Relaxed structures from a DFT study of CH3C adsorbed on Si-terminated TiSi(210) (axes b < c < a)

They can include metastable forms and reference structures, such as a clean host or a free molecule. Learned potentials proposed many of the starting structures, and made any amorphous part.

A slab (C2H3Si32Ti32), relaxed in rev-vdW-DF2 with the first 36 atoms held:
69
Lattice="10.9641 0 0 -4.5495 8.8918 0 0 0 25" pbc="T T F"
Si -0.157 1.901 6
Si 4.657 3.206 6
Si -2.432 6.347 6
Si 2.382 7.652 6
Ti 2.087 3.151 6.142
Ti 6.984 4.295 6.142
Ti -0.188 7.597 6.142
Ti 4.709 8.741 6.142
Ti 1.447 0.019 6.636
Ti 6.344 1.162 6.636
Ti -0.828 4.465 6.636
Ti 4.069 5.608 6.636
Si 3.774 1.107 6.778
Si 8.588 2.413 6.778
Si 1.499 5.553 6.778
Si 6.313 6.859 6.778
Si 8.401 0.67 8.426
Si 2.251 1.975 8.426
Si 6.126 5.116 8.426
Si -0.024 6.421 8.426
Ti -0.319 1.92 8.568
Ti 4.578 3.064 8.568
Ti -2.594 6.366 8.568
Ti 2.303 7.51 8.568
Ti 7.73 3.234 9.062
Ti 1.663 4.377 9.062
Ti 5.455 7.68 9.062
Ti -0.612 8.823 9.062
Si 6.182 1.181 9.204
Si -0.907 4.322 9.204
Si 3.907 5.627 9.204
Si -3.182 8.768 9.204
Si -0.155 0.744 10.852
Si 3.72 3.885 10.852
Si -2.43 5.19 10.852
Si 1.445 8.331 10.852
Ti 8.233 0.71 11.033
Ti 2.174 1.819 11.033
Ti 5.956 5.14 11.034
Ti -0.104 6.269 11.044
Ti 5.327 2 11.518
Ti -0.755 3.14 11.51
Ti 3.046 6.438 11.5
Ti -3.019 7.572 11.505
Si 7.618 3.14 11.641
Si 1.515 4.347 11.624
Si 5.35 7.582 11.607
Si -0.759 8.791 11.625
Ti -2.514 5.098 13.342
Ti -0.258 0.668 13.442
Ti 3.606 3.927 13.352
Si 3.867 8.32 13.407
Ti 1.296 8.357 13.354
Si 1.35 2.742 13.476
Si 6.166 3.93 13.532
Si -0.977 7.171 13.529
Ti 2.952 0.829 13.774
Ti 7.876 1.911 13.84
Ti 0.692 5.301 13.774
Ti 5.596 6.359 13.756
Si 5.22 1.841 14.194
Si -0.886 3.29 14.207
Si 2.976 6.287 14.197
Si -3.216 7.643 14.196
C 9.629 1.577 14.922
H 7.634 1.651 15.894
C 8.748 1.432 16.116
H 8.737 0.406 16.516
H 8.976 2.147 16.922

A slab (C2H3Si32Ti32), relaxed in rev-vdW-DF2 with the first 36 atoms held:
69
Lattice="10.9641 0 0 -4.5495 8.8918 0 0 0 25" pbc="T T F"
Si -0.157 1.901 6
Si 4.657 3.206 6
Si -2.432 6.347 6
Si 2.382 7.652 6
Ti 2.087 3.151 6.142
Ti 6.984 4.295 6.142
Ti -0.188 7.597 6.142
Ti 4.709 8.741 6.142
Ti 1.447 0.019 6.636
Ti 6.344 1.162 6.636
Ti -0.828 4.465 6.636
Ti 4.069 5.608 6.636
Si 3.774 1.107 6.778
Si 8.588 2.413 6.778
Si 1.499 5.553 6.778
Si 6.313 6.859 6.778
Si 8.401 0.67 8.426
Si 2.251 1.975 8.426
Si 6.126 5.116 8.426
Si -0.024 6.421 8.426
Ti -0.319 1.92 8.568
Ti 4.578 3.064 8.568
Ti -2.594 6.366 8.568
Ti 2.303 7.51 8.568
Ti 7.73 3.234 9.062
Ti 1.663 4.377 9.062
Ti 5.455 7.68 9.062
Ti -0.612 8.823 9.062
Si 6.182 1.181 9.204
Si -0.907 4.322 9.204
Si 3.907 5.627 9.204
Si -3.182 8.768 9.204
Si -0.155 0.744 10.852
Si 3.72 3.885 10.852
Si -2.43 5.19 10.852
Si 1.445 8.331 10.852
Ti 8.231 0.694 11.042
Ti 2.182 1.819 11.031
Ti 5.957 5.147 11.031
Ti -0.102 6.267 11.034
Ti 5.31 1.995 11.534
Ti -0.753 3.147 11.502
Ti 3.035 6.454 11.506
Ti -3.026 7.584 11.502
Si 7.62 3.134 11.627
Si 1.522 4.344 11.609
Si 5.341 7.581 11.626
Si -0.757 8.785 11.637
Ti -2.467 5.079 13.349
Ti 1.326 8.325 13.339
Ti -0.218 0.617 13.351
Si 1.26 2.722 13.442
Ti 3.608 3.848 13.416
Si 6.216 3.935 13.488
Si -0.959 7.156 13.525
Si 3.906 8.355 13.531
Ti 2.962 0.855 13.834
Ti 7.905 1.906 13.777
Ti 0.676 5.264 13.755
Ti 5.609 6.353 13.768
Si 5.355 1.809 14.247
Si -0.924 3.19 14.197
Si 2.977 6.26 14.181
Si -3.203 7.625 14.189
C 3.694 2.308 15.003
C 3.48 2.895 16.38
H 3.889 3.914 16.495
H 2.404 2.942 16.619
H 3.964 2.268 17.149

A slab (C2H3Si32Ti32), relaxed in rev-vdW-DF2 with the first 36 atoms held:
69
Lattice="10.9641 0 0 -4.5495 8.8918 0 0 0 25" pbc="T T F"
Si -0.157 1.901 6
Si 4.657 3.206 6
Si -2.432 6.347 6
Si 2.382 7.652 6
Ti 2.087 3.151 6.142
Ti 6.984 4.295 6.142
Ti -0.188 7.597 6.142
Ti 4.709 8.741 6.142
Ti 1.447 0.019 6.636
Ti 6.344 1.162 6.636
Ti -0.828 4.465 6.636
Ti 4.069 5.608 6.636
Si 3.774 1.107 6.778
Si 8.588 2.413 6.778
Si 1.499 5.553 6.778
Si 6.313 6.859 6.778
Si 8.401 0.67 8.426
Si 2.251 1.975 8.426
Si 6.126 5.116 8.426
Si -0.024 6.421 8.426
Ti -0.319 1.92 8.568
Ti 4.578 3.064 8.568
Ti -2.594 6.366 8.568
Ti 2.303 7.51 8.568
Ti 7.73 3.234 9.062
Ti 1.663 4.377 9.062
Ti 5.455 7.68 9.062
Ti -0.612 8.823 9.062
Si 6.182 1.181 9.204
Si -0.907 4.322 9.204
Si 3.907 5.627 9.204
Si -3.182 8.768 9.204
Si -0.155 0.744 10.852
Si 3.72 3.885 10.852
Si -2.43 5.19 10.852
Si 1.445 8.331 10.852
Ti 8.231 0.701 11.03
Ti 2.165 1.814 11.041
Ti 5.958 5.139 11.043
Ti -0.106 6.266 11.042
Ti 5.32 1.999 11.518
Ti -0.742 3.15 11.496
Ti 3.046 6.444 11.509
Ti -3.018 7.59 11.51
Si 7.628 3.134 11.624
Si 1.521 4.358 11.61
Si 5.349 7.573 11.618
Si -0.754 8.796 11.632
Ti 3.609 3.925 13.348
Ti -0.17 0.59 13.423
Si 1.316 2.764 13.435
Ti -2.444 5.038 13.361
Ti 1.334 8.35 13.352
Si 6.204 3.911 13.534
Si -0.916 7.153 13.499
Si 3.901 8.353 13.503
Ti 2.949 0.803 13.85
Ti 7.881 1.899 13.765
Ti 0.67 5.252 13.778
Ti 5.562 6.322 13.751
Si 5.278 1.828 14.185
Si -0.909 3.166 14.193
Si 2.959 6.276 14.192
Si -3.177 7.489 14.181
C 1.177 0.367 14.911
H 3.002 1.083 15.949
C 1.893 0.839 16.131
H 1.471 1.774 16.532
H 1.937 0.076 16.924

A slab (C2H3Si32Ti32), relaxed in rev-vdW-DF2 with the first 36 atoms held:
69
Lattice="10.9641 0 0 -4.5495 8.8918 0 0 0 25" pbc="T T F"
Si -0.157 1.901 6
Si 4.657 3.206 6
Si -2.432 6.347 6
Si 2.382 7.652 6
Ti 2.087 3.151 6.142
Ti 6.984 4.295 6.142
Ti -0.188 7.597 6.142
Ti 4.709 8.741 6.142
Ti 1.447 0.019 6.636
Ti 6.344 1.162 6.636
Ti -0.828 4.465 6.636
Ti 4.069 5.608 6.636
Si 3.774 1.107 6.778
Si 8.588 2.413 6.778
Si 1.499 5.553 6.778
Si 6.313 6.859 6.778
Si 8.401 0.67 8.426
Si 2.251 1.975 8.426
Si 6.126 5.116 8.426
Si -0.024 6.421 8.426
Ti -0.319 1.92 8.568
Ti 4.578 3.064 8.568
Ti -2.594 6.366 8.568
Ti 2.303 7.51 8.568
Ti 7.73 3.234 9.062
Ti 1.663 4.377 9.062
Ti 5.455 7.68 9.062
Ti -0.612 8.823 9.062
Si 6.182 1.181 9.204
Si -0.907 4.322 9.204
Si 3.907 5.627 9.204
Si -3.182 8.768 9.204
Si -0.155 0.744 10.852
Si 3.72 3.885 10.852
Si -2.43 5.19 10.852
Si 1.445 8.331 10.852
Ti 8.227 0.693 11.036
Ti 2.176 1.818 11.034
Ti 5.943 5.128 11.037
Ti -0.103 6.27 11.043
Ti 5.326 1.996 11.495
Ti -0.749 3.144 11.509
Ti 3.054 6.441 11.53
Ti -3.014 7.595 11.506
Si 7.627 3.129 11.614
Si 1.514 4.352 11.617
Si 5.36 7.576 11.629
Si -0.752 8.794 11.623
Ti -0.212 0.645 13.353
Ti 3.571 3.963 13.398
Ti -2.472 5.078 13.352
Ti 1.306 8.395 13.361
Si 1.294 2.726 13.513
Si 6.213 3.894 13.461
Si -0.969 7.188 13.53
Si 3.908 8.399 13.476
Ti 0.62 5.263 13.747
Ti 2.931 0.83 13.757
Ti 7.856 1.905 13.774
Ti 5.539 6.348 13.818
Si 5.233 1.849 14.183
Si -0.947 3.178 14.19
Si 2.885 6.345 14.213
Si -3.211 7.638 14.189
C 4.283 5.262 14.973
C 4.289 4.739 16.395
H 3.469 4.033 16.612
H 5.236 4.208 16.594
H 4.217 5.564 17.124
